Relaxed structures from a DFT study of a Si vacancy near the interface of SiO2 on the polar faces of 4H-SiC

They can include metastable forms and reference structures, such as a clean host or a free molecule. Learned potentials proposed many of the starting structures, and made any amorphous part.

A periodic cell (C91H8O63Si119, charge -1, net moment 3 μB), relaxed in HSE06:
281
Lattice="11.0972 0 0 -0.4268 11.089 0 -0.8096 0.6209 25.9901" pbc="T T T"
C 4.059 4.619 0.506
C 4.938 1.613 0.633
C 3.168 7.619 0.648
C 7.955 1.043 0.735
C 0.962 5.291 0.728
C 6.149 6.854 0.716
C 8.263 9.027 0.706
C 10.843 0.106 0.778
C 1.878 2.371 0.764
C 10.002 3.045 0.798
C 7.024 3.882 0.791
C 9.176 6.061 0.812
C 0.174 8.282 0.813
C 5.3 9.806 0.784
C 2.311 10.552 0.764
Si 3.625 2.88 1.224
Si 2.746 5.84 1.171
Si 5.728 5.121 1.302
Si 4.871 8.078 1.343
Si 7.025 10.321 1.274
Si 1.451 0.652 1.386
Si 6.587 2.166 1.356
Si 0.597 3.57 1.389
Si 8.727 4.313 1.399
Si -0.234 6.576 1.442
Si 7.846 7.317 1.353
Si 1.887 8.811 1.351
Si 9.971 9.493 1.382
Si 4.028 11.033 1.36
Si 9.624 1.358 1.502
C 2.736 5.832 3.124
C 6.577 2.142 3.24
C 3.607 2.885 3.156
C 5.711 5.103 3.2
C 7.861 7.312 3.236
C 4.863 8.065 3.224
C 1.888 8.797 3.237
C 7.018 10.306 3.193
C 4.02 11.027 3.241
C 1.453 0.659 3.264
C 9.585 1.379 3.336
C 0.603 3.599 3.266
C 8.72 4.349 3.269
C -0.237 6.563 3.293
C 9.983 9.512 3.263
Si 5.291 3.377 3.843
Si 2.326 4.114 3.818
Si 4.43 6.332 3.824
Si 6.576 8.564 3.837
Si 6.154 0.42 3.862
Si 3.169 1.169 3.856
Si 0.194 1.886 3.924
Si 8.281 2.624 3.892
Si 10.43 4.835 3.895
Si 7.421 5.587 3.856
Si 1.481 7.062 3.852
Si 9.565 7.796 3.891
Si 3.589 9.299 3.866
Si 0.6 10.018 3.883
Si 8.709 10.742 3.901
C 5.287 3.371 5.739
C 2.32 4.114 5.728
C 7.418 5.587 5.744
C 4.428 6.335 5.724
C 1.471 7.065 5.744
C 6.567 8.557 5.733
C 6.145 0.407 5.752
C 3.159 1.164 5.757
C 0.178 1.889 5.795
C 8.274 2.622 5.769
C 10.421 4.841 5.77
C 9.562 7.799 5.77
C 3.581 9.297 5.757
C 0.595 10.022 5.774
C 8.7 10.745 5.779
Si 1.456 0.66 6.407
Si 9.556 1.386 6.386
Si 6.56 2.129 6.375
Si 3.587 2.884 6.386
Si 0.617 3.621 6.383
Si 8.704 4.351 6.371
Si 5.703 5.102 6.356
Si 2.736 5.833 6.38
Si -0.239 6.571 6.372
Si 7.84 7.32 6.362
Si 4.858 8.059 6.366
Si 1.879 8.791 6.389
Si 9.985 9.523 6.403
Si 6.991 10.269 6.395
Si 4.01 11.018 6.389
C 8.703 4.347 8.243
C 5.693 5.103 8.232
C -0.241 6.576 8.244
C 7.832 7.325 8.233
C 1.446 0.663 8.295
C 9.55 1.381 8.254
C 6.549 2.12 8.251
C 3.581 2.878 8.281
C 0.615 3.622 8.259
C 2.723 5.83 8.272
C 4.85 8.058 8.255
C 1.868 8.792 8.274
C 9.978 9.527 8.284
C 6.984 10.274 8.281
C 4.001 11.015 8.28
Si 6.961 3.853 8.828
Si 9.135 6.104 8.821
Si 7.846 0.915 8.91
Si 4.85 1.646 8.938
Si 1.877 2.394 8.93
Si 10.012 3.094 8.853
Si 3.999 4.602 8.915
Si 1.017 5.341 8.922
Si 6.128 6.824 8.875
Si 3.145 7.557 8.902
Si 0.16 8.293 8.913
Si 8.263 9.039 8.908
Si 5.275 9.78 8.914
Si 2.299 10.515 8.919
Si -0.698 11.255 8.92
C 10.022 3.077 10.71
C 6.948 3.847 10.672
C 9.129 6.106 10.661
C 7.846 0.926 10.807
C 1.87 2.401 10.831
C 3.997 4.604 10.816
C 1.005 5.339 10.832
C 6.117 6.824 10.759
C 3.13 7.557 10.788
C 0.142 8.289 10.803
C 8.25 9.036 10.801
C 5.268 9.781 10.809
C 2.29 10.517 10.803
C -0.71 11.257 10.812
C 4.843 1.646 10.859
Si 8.699 4.342 11.09
Si 1.432 0.665 11.415
Si 6.571 2.165 11.44
Si 5.732 5.09 11.376
Si -0.31 6.558 11.432
Si 7.828 7.284 11.366
Si 4.845 8.053 11.419
Si 1.849 8.791 11.423
Si 9.96 9.528 11.43
Si 6.975 10.276 11.428
Si 9.549 1.411 11.474
Si 3.564 2.895 11.501
Si 0.566 3.614 11.471
Si 2.722 5.84 11.459
Si 3.987 10.993 11.48
C 8.722 4.289 12.81
C 5.78 5.076 13.245
C 7.993 7.08 13.189
C 1.433 0.667 13.266
C 6.579 2.201 13.349
C -0.342 6.536 13.347
C 4.648 7.994 13.265
C 1.811 8.797 13.291
C 9.95 9.54 13.309
C 7.012 10.511 13.259
C 0.53 3.618 13.422
C 2.74 5.849 13.36
C 3.98 10.982 13.397
C 9.555 1.431 13.456
C 3.544 2.915 13.456
Si 7.598 5.372 13.79
Si 8.324 2.849 13.878
Si 5.31 3.42 13.945
Si 10.152 4.778 13.858
Si 4.536 6.289 13.921
Si 1.381 7.07 13.914
Si 9.488 7.819 13.924
Si 0.56 10.038 13.897
Si 6.107 0.477 13.975
Si 3.122 1.14 13.958
Si 0.195 1.863 14.008
Si 3.496 9.227 14.03
Si 8.679 10.749 14
Si 2.214 4.191 14.053
C 8.673 4.368 15.128
H 1.245 7.15 15.365
O 4.812 6.162 15.534
O 9.202 7.929 15.512
O 0.629 10.206 15.535
O 6.029 0.598 15.574
O 2.933 1.009 15.582
O 5.506 3.643 15.561
O 3.303 8.954 15.632
O 8.61 10.48 15.609
O 0.425 1.645 15.661
O 1.997 4.479 15.669
Si 1.522 0.521 16.234
H 8.641 4.413 16.212
Si 8.393 9.05 16.405
Si 5.21 4.921 16.512
O 6.863 8.71 16.68
Si 6.265 0.947 17.128
H 10.424 1.755 17.055
Si 2.434 5.144 17.098
O 2.498 6.752 17.071
Si 3.17 8.244 17.111
O 7.499 1.989 17.278
O 3.91 4.575 17.4
O 6.317 5.246 17.63
O 4.935 1.693 17.699
O 4.644 8.187 17.694
O 9.188 9.018 17.823
O 1.264 11.469 17.822
O 10.045 1.541 17.916
O 6.174 10.695 17.898
O 2.131 9.069 18.042
Si 5.946 9.07 18.214
O 1.553 4.591 18.336
Si 8.672 2.226 18.363
O 8.872 3.834 18.51
O 9.138 6.506 18.729
Si 1.605 10.305 18.939
Si 8.63 8.037 18.99
O 7.036 8.175 19.099
Si 4.622 2.285 19.173
Si 5.949 5.106 19.245
O 3.046 2.617 19.345
O 5.477 3.591 19.529
Si 8.806 5.121 19.487
Si 1.935 3.725 19.666
H 4.949 6.077 19.677
O 5.096 9.544 19.677
O 8.242 1.535 19.764
O 0.242 10.061 19.767
O 7.317 5.276 20.09
O 2.72 10.637 20.064
O 5.112 1.158 20.204
O 0.579 3.024 20.203
O 9.286 8.519 20.379
Si 4.323 10.677 20.444
O 9.837 4.868 20.703
O 2.462 4.699 20.881
Si -0.87 9.716 20.876
Si 8.737 1.179 21.251
Si -0.462 3.603 21.308
O 9.306 10.987 21.282
O 9.613 2.453 21.755
O 1.075 6.718 21.8
O 4.72 10.575 22.041
O 7.428 0.962 22.203
Si 1.682 5.263 22.183
O -0.138 9.092 22.193
O 0.463 4.217 22.514
Si 0.221 7.655 22.802
Si 5.671 11.49 22.971
O 9.984 6.815 23.236
O 2.57 5.486 23.519
O 5.177 1.488 23.739
O 8.825 4.465 24.123
O 1.159 7.873 24.112
O 4.178 3.68 24.241
O 9.735 2.028 24.349
O 5.096 5.988 24.334
O 3.94 8.183 24.297
O 6.676 8.245 24.311
O 2.373 10.106 24.349
O 6.184 10.663 24.265
O 2.625 1.583 24.379
O 8.723 10.364 24.365
O -0.004 11.267 24.352
Si 9.59 5.879 24.483
Si 3.709 5.151 24.613
Si 4.105 2.166 24.715
Si 5.32 7.511 24.838
Si 2.447 8.557 24.792
Si 7.31 9.679 24.835
Si 1.497 11.321 24.91
Si 9.626 11.627 24.905
Si 8.775 3.125 25.062
O 7.411 2.162 25.35
O -0.109 5.645 25.312
O 8.552 6.758 25.373
H 0.981 2.998 25.66
H 6.244 4.492 25.688
H -0.657 8.858 25.709
H 4.466 10.437 25.681

A periodic cell (C91H8O63Si119, charge -2, net moment 2 μB), relaxed in HSE06:
281
Lattice="11.0972 0 0 -0.4268 11.089 0 -0.8096 0.6209 25.9901" pbc="T T T"
C 4.059 4.62 0.506
C 4.939 1.614 0.633
C 3.168 7.619 0.649
C 7.955 1.044 0.736
C 0.962 5.292 0.729
C 6.149 6.855 0.716
C 8.263 9.029 0.705
C 10.843 0.107 0.778
C 1.878 2.372 0.764
C 10.003 3.047 0.798
C 7.024 3.884 0.791
C 9.176 6.062 0.812
C 0.174 8.283 0.813
C 5.3 9.807 0.784
C 2.311 10.554 0.765
Si 3.625 2.881 1.227
Si 2.746 5.841 1.175
Si 5.728 5.121 1.306
Si 4.871 8.079 1.347
Si 7.025 10.322 1.277
Si 1.451 0.653 1.389
Si 6.587 2.167 1.359
Si 0.597 3.571 1.393
Si 8.727 4.314 1.401
Si -0.234 6.577 1.444
Si 7.846 7.318 1.356
Si 1.887 8.812 1.354
Si 9.971 9.494 1.385
Si 4.029 11.034 1.363
Si 9.624 1.359 1.505
C 2.735 5.833 3.124
C 6.577 2.143 3.24
C 3.607 2.887 3.156
C 5.711 5.104 3.2
C 7.861 7.313 3.235
C 4.863 8.066 3.223
C 1.888 8.798 3.236
C 7.019 10.307 3.192
C 4.02 11.028 3.24
C 1.453 0.66 3.264
C 9.585 1.38 3.335
C 0.603 3.6 3.266
C 8.72 4.35 3.268
C -0.237 6.564 3.293
C 9.983 9.513 3.262
Si 5.291 3.378 3.847
Si 2.326 4.115 3.823
Si 4.43 6.333 3.829
Si 6.576 8.565 3.842
Si 6.153 0.421 3.867
Si 3.168 1.17 3.86
Si 0.194 1.887 3.928
Si 8.281 2.625 3.896
Si 10.429 4.836 3.899
Si 7.42 5.588 3.86
Si 1.481 7.063 3.856
Si 9.565 7.797 3.896
Si 3.589 9.3 3.871
Si 0.6 10.019 3.887
Si 8.709 10.743 3.905
C 5.287 3.371 5.738
C 2.32 4.116 5.728
C 7.418 5.588 5.743
C 4.427 6.335 5.723
C 1.47 7.066 5.744
C 6.566 8.558 5.732
C 6.145 0.408 5.75
C 3.158 1.165 5.756
C 0.177 1.89 5.795
C 8.273 2.623 5.768
C 10.421 4.842 5.77
C 9.562 7.8 5.77
C 3.58 9.297 5.756
C 0.595 10.023 5.774
C 8.7 10.746 5.778
Si 1.455 0.661 6.413
Si 9.555 1.386 6.393
Si 6.559 2.129 6.38
Si 3.587 2.884 6.392
Si 0.616 3.622 6.39
Si 8.704 4.352 6.377
Si 5.702 5.103 6.361
Si 2.736 5.834 6.387
Si -0.239 6.572 6.38
Si 7.84 7.321 6.368
Si 4.857 8.06 6.373
Si 1.879 8.792 6.396
Si 9.984 9.524 6.41
Si 6.99 10.269 6.402
Si 4.01 11.019 6.395
C 6.549 2.12 8.25
C 8.702 4.348 8.242
C 5.692 5.104 8.23
C -0.242 6.577 8.245
C 7.831 7.326 8.231
C 1.444 0.663 8.294
C 9.549 1.382 8.254
C 3.58 2.879 8.28
C 0.614 3.624 8.26
C 2.722 5.832 8.271
C 4.85 8.059 8.252
C 1.868 8.793 8.273
C 9.977 9.528 8.284
C 6.983 10.274 8.279
C 4 11.016 8.277
Si 6.96 3.853 8.833
Si 9.132 6.107 8.83
Si 7.843 0.913 8.92
Si 4.85 1.646 8.943
Si 1.876 2.395 8.936
Si 10.01 3.095 8.86
Si 3.998 4.604 8.921
Si 1.017 5.343 8.93
Si 6.127 6.826 8.885
Si 3.147 7.559 8.915
Si 0.16 8.295 8.92
Si 8.26 9.039 8.918
Si 5.274 9.779 8.923
Si 2.298 10.515 8.924
Si -0.7 11.255 8.926
C 10.02 3.076 10.712
C 6.946 3.845 10.67
C 9.124 6.11 10.663
C 7.842 0.918 10.807
C 1.868 2.402 10.832
C 3.995 4.605 10.815
C 1.005 5.341 10.836
C 6.116 6.824 10.755
C 3.14 7.561 10.788
C 0.144 8.29 10.804
C 8.249 9.036 10.8
C 5.266 9.782 10.802
C 2.288 10.518 10.801
C -0.712 11.257 10.812
C 4.842 1.647 10.854
Si 8.697 4.346 11.093
Si 1.43 0.663 11.419
Si 6.572 2.16 11.444
Si 5.732 5.095 11.379
Si -0.315 6.56 11.438
Si 7.818 7.291 11.393
Si 1.857 8.788 11.429
Si 9.956 9.526 11.436
Si 9.541 1.408 11.481
Si 3.564 2.897 11.502
Si 0.564 3.616 11.476
Si 2.727 5.85 11.468
Si 4.86 8.059 11.468
Si 6.966 10.264 11.458
Si 3.99 10.991 11.481
C 8.716 4.294 12.81
C 5.777 5.074 13.241
C 7.945 7.119 13.208
C 1.43 0.666 13.268
C 6.575 2.193 13.349
C -0.346 6.542 13.348
C 4.766 8.034 13.288
C 1.826 8.798 13.294
C 9.951 9.54 13.309
C 6.988 10.438 13.276
C 0.528 3.617 13.426
C 2.749 5.853 13.363
C 3.977 10.985 13.387
C 9.546 1.424 13.459
C 3.541 2.915 13.451
Si 7.592 5.396 13.777
Si 3.124 1.136 13.95
Si 8.316 2.852 13.872
Si 5.31 3.421 13.935
Si 10.146 4.784 13.855
Si 4.565 6.342 13.903
Si 1.385 7.073 13.909
Si 9.462 7.82 13.916
Si 0.566 10.029 13.894
Si 6.118 0.444 13.959
Si 0.186 1.86 14.005
Si 2.219 4.199 14.044
Si 3.552 9.2 14.004
Si 8.649 10.731 13.989
C 8.665 4.377 15.122
H 1.246 7.148 15.361
O 4.811 6.163 15.527
O 9.218 7.93 15.518
O 0.634 10.203 15.536
O 6.029 0.592 15.564
O 2.933 1.016 15.578
O 5.501 3.636 15.557
O 3.319 8.95 15.619
O 8.612 10.48 15.611
O 0.418 1.64 15.662
O 2.004 4.475 15.67
Si 1.524 0.521 16.222
H 8.636 4.423 16.206
Si 8.405 9.05 16.4
Si 5.212 4.924 16.493
O 6.881 8.706 16.71
H 10.416 1.726 17.042
Si 6.26 0.94 17.111
Si 2.446 5.149 17.087
O 2.507 6.755 17.073
Si 3.186 8.246 17.091
O 7.492 1.986 17.278
O 3.92 4.58 17.402
O 6.322 5.242 17.619
O 4.932 1.689 17.694
O 4.651 8.189 17.703
O 9.201 9.019 17.826
O 1.266 11.472 17.816
O 10.043 1.537 17.914
O 6.164 10.698 17.902
O 2.147 9.071 18.032
Si 5.96 9.067 18.211
O 1.564 4.599 18.333
Si 8.669 2.22 18.353
O 8.873 3.828 18.514
O 9.141 6.502 18.727
Si 1.616 10.305 18.922
Si 8.638 8.037 18.985
O 7.047 8.181 19.119
Si 4.627 2.284 19.164
Si 5.947 5.105 19.226
O 3.05 2.617 19.348
O 5.479 3.591 19.525
Si 8.801 5.119 19.481
Si 1.942 3.73 19.656
H 4.948 6.074 19.663
O 5.111 9.542 19.689
O 8.245 1.532 19.762
O 0.258 10.06 19.766
O 7.312 5.275 20.082
O 2.728 10.641 20.055
O 5.118 1.162 20.203
O 0.583 3.031 20.196
O 9.307 8.508 20.377
Si 4.329 10.679 20.437
O 9.828 4.865 20.705
O 2.465 4.699 20.881
Si -0.858 9.712 20.866
Si 8.743 1.173 21.244
Si -0.462 3.602 21.3
O 9.312 10.98 21.275
O 9.624 2.445 21.752
O 1.076 6.717 21.801
O 4.717 10.584 22.041
O 7.436 0.959 22.204
Si 1.682 5.26 22.18
O -0.131 9.095 22.194
O 0.462 4.217 22.509
Si 0.223 7.656 22.8
Si 5.673 11.493 22.966
O 9.985 6.818 23.237
O 2.569 5.483 23.52
O 5.185 1.493 23.741
O 8.826 4.466 24.123
O 1.16 7.872 24.112
O 4.178 3.682 24.244
O 5.093 5.99 24.333
O 3.939 8.184 24.298
O 6.675 8.247 24.312
O 6.185 10.665 24.262
O 2.63 1.581 24.378
O 9.737 2.03 24.35
O 2.371 10.106 24.35
O 8.723 10.366 24.366
O -0.003 11.271 24.353
Si 9.592 5.881 24.483
Si 3.707 5.152 24.614
Si 4.109 2.167 24.716
Si 5.319 7.513 24.841
Si 2.446 8.557 24.795
Si 7.309 9.682 24.836
Si 1.498 11.322 24.912
Si 9.626 11.629 24.907
Si 8.777 3.126 25.064
O 7.413 2.163 25.35
O -0.108 5.647 25.312
O 8.551 6.758 25.372
H 0.981 2.999 25.661
H 6.242 4.493 25.688
H -0.657 8.86 25.709
H 4.466 10.438 25.68

A periodic cell (C91H8O63Si119, charge -2, net moment 2 μB), relaxed in HSE06:
281
Lattice="11.0972 0 0 -0.4268 11.089 0 -0.8096 0.6209 25.9901" pbc="T T T"
C 4.054 4.624 0.515
C 3.16 7.612 0.637
C 7.957 1.037 0.74
C 4.93 1.622 0.655
C 0.963 5.287 0.731
C 6.147 6.852 0.713
C 8.265 9.022 0.707
C 10.844 0.102 0.772
C 1.881 2.369 0.767
C 10.009 3.039 0.797
C 7.024 3.878 0.787
C 9.177 6.056 0.806
C 0.174 8.278 0.811
C 5.299 9.805 0.784
C 2.312 10.548 0.767
Si 3.621 2.885 1.247
Si 2.743 5.84 1.187
Si 5.729 5.118 1.31
Si 4.867 8.075 1.346
Si 7.026 10.315 1.285
Si 1.453 0.649 1.393
Si 6.59 2.164 1.366
Si 0.601 3.566 1.399
Si 8.73 4.308 1.4
Si -0.234 6.572 1.446
Si 7.847 7.311 1.359
Si 1.886 8.806 1.357
Si 9.974 9.488 1.388
Si 4.028 11.031 1.373
Si 9.625 1.353 1.51
C 2.739 5.83 3.128
C 6.583 2.137 3.242
C 3.61 2.884 3.164
C 5.716 5.099 3.199
C 7.865 7.306 3.233
C 4.866 8.06 3.22
C 1.893 8.792 3.236
C 7.023 10.299 3.193
C 4.024 11.022 3.244
C 1.458 0.653 3.264
C 9.592 1.373 3.336
C 0.609 3.595 3.266
C 8.725 4.344 3.264
C -0.234 6.558 3.291
C 9.988 9.508 3.261
Si 2.331 4.112 3.832
Si 4.436 6.328 3.835
Si 6.58 8.557 3.846
Si 6.16 0.414 3.873
Si 3.174 1.165 3.867
Si 0.2 1.88 3.93
Si 8.288 2.619 3.9
Si 5.298 3.374 3.854
Si 10.434 4.83 3.901
Si 7.426 5.582 3.864
Si 1.484 7.058 3.863
Si 9.569 7.79 3.899
Si 3.594 9.293 3.878
Si 0.606 10.011 3.893
Si 8.714 10.735 3.909
C 5.298 3.366 5.741
C 2.331 4.111 5.729
C 7.427 5.581 5.744
C 4.437 6.329 5.726
C 1.477 7.058 5.747
C 6.574 8.549 5.734
C 6.156 0.399 5.752
C 3.169 1.158 5.757
C 0.188 1.881 5.79
C 8.284 2.616 5.767
C 10.43 4.834 5.766
C 9.567 7.792 5.769
C 3.591 9.289 5.76
C 0.604 10.013 5.776
C 8.708 10.737 5.777
Si 1.466 0.653 6.415
Si 9.565 1.378 6.393
Si 6.57 2.121 6.382
Si 3.598 2.878 6.397
Si 0.628 3.612 6.387
Si 8.715 4.347 6.381
Si 5.713 5.098 6.372
Si 2.746 5.83 6.396
Si -0.235 6.563 6.384
Si 7.847 7.312 6.377
Si 4.868 8.052 6.385
Si 1.891 8.782 6.404
Si 9.992 9.514 6.415
Si 7 10.259 6.411
Si 4.021 11.011 6.402
C 9.562 1.371 8.247
C 6.563 2.108 8.244
C 0.632 3.61 8.245
C 8.719 4.342 8.241
C 5.708 5.099 8.241
C -0.238 6.567 8.244
C 7.839 7.316 8.238
C 1.46 0.654 8.29
C 3.596 2.871 8.278
C 2.738 5.83 8.275
C 4.867 8.05 8.262
C 1.887 8.781 8.278
C 9.988 9.515 8.286
C 6.998 10.261 8.286
C 4.015 11.008 8.28
Si 10.03 3.084 8.849
Si 6.978 3.838 8.831
Si 9.136 6.102 8.846
Si 7.857 0.903 8.923
Si 4.867 1.639 8.947
Si 1.894 2.386 8.935
Si 4.01 4.596 8.93
Si 1.027 5.33 8.92
Si 6.141 6.822 8.909
Si 3.171 7.553 8.94
Si 0.178 8.283 8.917
Si 8.271 9.023 8.934
Si 5.289 9.77 8.938
Si 2.313 10.507 8.926
Si -0.684 11.245 8.919
C 10.05 3.061 10.691
C 6.972 3.825 10.659
C 9.12 6.104 10.687
C 7.86 0.904 10.801
C 1.895 2.391 10.828
C 4.011 4.598 10.812
C 1.019 5.325 10.792
C 6.132 6.821 10.793
C 3.175 7.561 10.823
C 0.17 8.273 10.793
C 8.262 9.009 10.82
C 5.282 9.77 10.813
C 2.305 10.511 10.799
C -0.689 11.243 10.797
C 4.864 1.64 10.856
Si 8.72 4.321 11.083
Si 1.45 0.656 11.414
Si 5.741 5.079 11.371
Si -0.289 6.533 11.408
Si 1.877 8.78 11.43
Si 9.981 9.509 11.413
Si 9.564 1.397 11.453
Si 6.595 2.145 11.456
Si 3.592 2.896 11.508
Si 0.594 3.611 11.465
Si 2.741 5.84 11.501
Si 7.825 7.27 11.46
Si 4.882 8.047 11.521
Si 6.984 10.257 11.486
Si 4.006 10.987 11.481
C 8.792 4.239 12.794
C 5.987 4.882 13.155
C 1.447 0.654 13.267
C 2.646 5.84 13.293
C -0.353 6.512 13.292
C 1.842 8.789 13.294
C 9.97 9.511 13.274
C 6.988 10.323 13.292
C 9.581 1.398 13.411
C 6.603 2.15 13.38
C 0.575 3.587 13.416
C 7.837 7.133 13.371
C 4.919 8.191 13.39
C 3.983 10.994 13.388
C 3.572 2.917 13.454
Si 8.363 2.801 13.849
Si 10.214 4.737 13.828
Si 7.687 5.299 13.78
Si 6.167 0.381 13.929
Si 3.138 1.152 13.945
Si 1.395 7.028 13.853
Si 9.522 7.767 13.865
Si 0.577 10.016 13.886
Si 8.65 10.726 13.897
Si 0.199 1.853 13.977
Si 5.334 3.404 13.956
Si 2.268 4.243 14.005
Si 3.53 9.225 14.012
Si 6.373 7.726 14.415
C 8.751 4.302 15.111
O 5.873 6.379 15.344
H 1.174 7.137 15.291
O 9.495 7.935 15.496
O 0.647 10.206 15.538
O 8.71 10.521 15.549
O 6.057 0.461 15.563
O 2.924 1.04 15.582
O 0.385 1.644 15.65
O 5.546 3.73 15.565
O 2.06 4.48 15.66
O 6.955 8.575 15.719
O 3.323 9.07 15.655
Si 8.465 9.025 16.121
Si 1.503 0.549 16.195
H 8.732 4.343 16.196
Si 5.55 5.161 16.336
Si 2.547 5.305 16.957
O 2.354 6.908 16.999
Si 6.222 0.767 17.105
H 10.374 1.701 17.051
O 4.132 5.14 17.115
Si 3.064 8.353 17.078
O 7.428 1.817 17.345
O 6.519 5.25 17.64
O 4.875 1.457 17.712
O 8.784 8.99 17.697
O 1.624 0.448 17.811
O 4.533 8.221 17.753
O 10.004 1.528 17.929
O 6.081 10.447 17.87
O 2.128 9.182 18.108
O 1.812 4.714 18.285
Si 8.614 2.165 18.377
O 8.783 3.777 18.556
Si 5.578 9.097 18.601
O 8.954 6.51 18.733
Si 8.398 8.025 18.916
Si 1.491 10.401 18.942
O 6.785 8.109 19.035
Si 4.586 2.231 19.096
Si 5.941 5.063 19.161
O 3.031 2.621 19.267
O 5.462 3.536 19.319
Si 8.704 5.096 19.492
Si 1.997 3.803 19.598
H 4.902 5.995 19.585
O 0.102 10.069 19.697
O 8.191 1.465 19.783
O 4.843 9.577 19.954
O 0.581 3.164 20.07
O 7.229 5.208 20.147
O 2.528 10.768 20.165
O 5.031 1.206 20.258
O 9.056 8.625 20.258
Si 4.091 10.816 20.635
O 9.794 4.909 20.671
Si -0.993 9.705 20.819
O 2.526 4.692 20.883
Si -0.458 3.648 21.224
Si 8.717 1.193 21.272
O 9.262 10.986 21.341
O 9.642 2.47 21.673
O 1.079 6.703 21.761
O -0.241 9.004 22.078
O 7.401 1.004 22.23
Si 1.705 5.258 22.161
O 4.57 10.725 22.186
O 0.475 4.213 22.446
Si 0.201 7.624 22.759
Si 5.662 11.564 23.052
O 9.984 6.771 23.216
O 2.549 5.515 23.518
O 5.239 1.581 23.844
O 8.836 4.447 24.122
O 1.141 7.909 24.052
O 4.101 3.693 24.24
O 9.743 2.016 24.324
O 5.081 5.984 24.332
O 3.927 8.17 24.286
O 6.663 8.247 24.303
O 2.374 10.101 24.347
O 6.184 10.66 24.274
O 0 11.25 24.348
O 2.639 1.562 24.376
O 8.718 10.358 24.359
Si 9.593 5.864 24.487
Si 3.681 5.17 24.626
Si 4.084 2.196 24.764
Si 5.311 7.508 24.842
Si 2.432 8.549 24.782
Si 7.311 9.672 24.846
Si 1.499 11.311 24.92
Si 9.63 11.618 24.904
Si 8.794 3.109 25.067
O -0.1 5.657 25.309
O 7.442 2.136 25.354
O 8.549 6.748 25.362
H 0.989 2.998 25.664
H 6.244 4.486 25.684
H -0.654 8.854 25.707
H 4.46 10.437 25.682
